Relaxed crystal structures

ZrTi2N (Cmcm), no spin, relaxed in r2SCAN:
{"group": "Cmcm", "cell": {"a": 3.069, "b": 5.156, "c": 15.164}, "sites": [["Ti", "8f", 0, 0.3321, 0.0751], ["Zr", "4c", 0, 0.803, 0.25], ["N", "4a", 0, 0, 0]]}
